Relaxed structures from a DFT study of the reaction O-H* + O-AlCl2* → (O)2AlCl* + HCl (later ligand exchange; following O-H* + AlCl3 → O-AlCl2* + HCl; the grafted Al is bonded to one O and one OH of the surface) on amorphous SiO2 with 4.1 OH per nm²

They can include metastable forms and reference structures, such as a clean host or a free molecule. Learned potentials proposed many of the starting structures, and made any amorphous part.

A slab (AlClH10O60Si29), relaxed in r2SCAN+rVV10 with the first 34 atoms held:
101
Lattice="12.0481 0 0 -0.1842 12.0409 0 0 0 25" pbc="T T F"
H 6.495 8.504 6
H 1.397 2.37 6.221
H 5.891 4.253 6.189
H 11.44 11.547 6.236
O 0.269 11.59 6.618
O 0.771 2.226 6.933
O 8.161 3.645 7.092
H 10.634 4.226 7.212
Si 6.606 3.958 7.436
Si 6.571 8.685 7.449
Si 0.771 0.764 7.654
O 7.192 10.182 7.744
H 2.94 4.14 7.884
Si 9.444 3.98 8.027
O 5.941 2.668 8.148
O 7.549 7.546 8.092
O 5.076 8.57 8.086
O 2.237 0.405 8.21
O 6.488 5.182 8.481
O 9.145 0.083 8.704
O 11.695 0.874 8.784
O 9.067 5.368 8.81
O 3.884 10.753 8.875
O 9.703 2.679 8.951
Si 7.654 6.183 8.968
Si 7.948 10.878 9
Si 3.326 0.06 9.346
Si 10.2 1.178 9.301
Si 4.285 9.267 9.312
O 8.806 9.659 9.647
O 2.968 8.441 9.835
O 6.863 11.426 10.101
O 5.329 9.28 10.562
O 2.308 11.819 10.685
Si 3.025 4.296 9.33
O 3.026 5.89 9.471
O 4.471 1.165 9.664
Si 5.364 2.515 9.66
O 4.395 3.751 9.99
O 1.829 3.566 10.148
O 7.323 6.388 10.544
Si 2.845 7.023 10.579
O 6.551 2.633 10.772
O 10.375 1.089 10.897
Si 9.174 9.46 11.224
O 1.399 6.774 11.267
O 11.75 3.278 11.53
O 10.666 9.958 11.528
O 4.115 7.052 11.6
O 9.084 3.196 11.748
Si 1.316 3.3 11.663
O 8.985 7.943 11.7
Si 7.113 11.512 11.71
Si 7.652 2.444 11.936
Si 10.484 2.361 11.896
Si 4.963 8.412 11.92
O 8.02 0.877 11.975
Si 7.646 7.066 11.974
Si 1.993 0.262 12.136
O 8.154 10.357 12.11
O 1.934 1.894 12.228
O 0.323 11.742 12.335
O 6.411 8.007 12.467
O 1.71 4.558 12.631
Si 1.164 6.099 12.733
Si 11.457 10.513 12.816
O 5.884 11.476 12.774
O 4.034 9.296 12.897
O 7.896 6.085 13.229
O 11.691 6.121 13.291
O 2.711 11.595 13.284
O 10.752 1.815 13.388
O 0.262 9.271 13.384
O 7.169 2.762 13.453
O 1.976 7.128 13.705
O 10.462 11.191 13.925
Si 3.36 10.278 13.991
Si 1.173 8.373 14.399
Si 5.918 11.442 14.429
Si 10.38 0.668 14.459
O 8.793 0.846 14.732
O 9.695 7.291 14.673
Si 7.548 1.875 14.769
Si 11.115 6.518 14.79
Si 8.183 6.663 14.758
H 8 10.717 14.805
O 2.3 9.436 14.901
O 7.089 10.436 14.941
O 6.285 0.902 15.038
H 7.092 8.664 15.038
O 4.527 10.838 14.954
O 7.101 7.721 15.264
O 0.142 7.619 15.408
O 10.901 5.165 15.639
H 7.427 3.823 15.81
O 8.16 5.443 15.808
O 11.099 0.96 15.869
O 7.953 2.995 15.907
H 12.034 0.811 16.013
Al 9.492 4.526 16.412
Cl 9.774 3.864 18.357
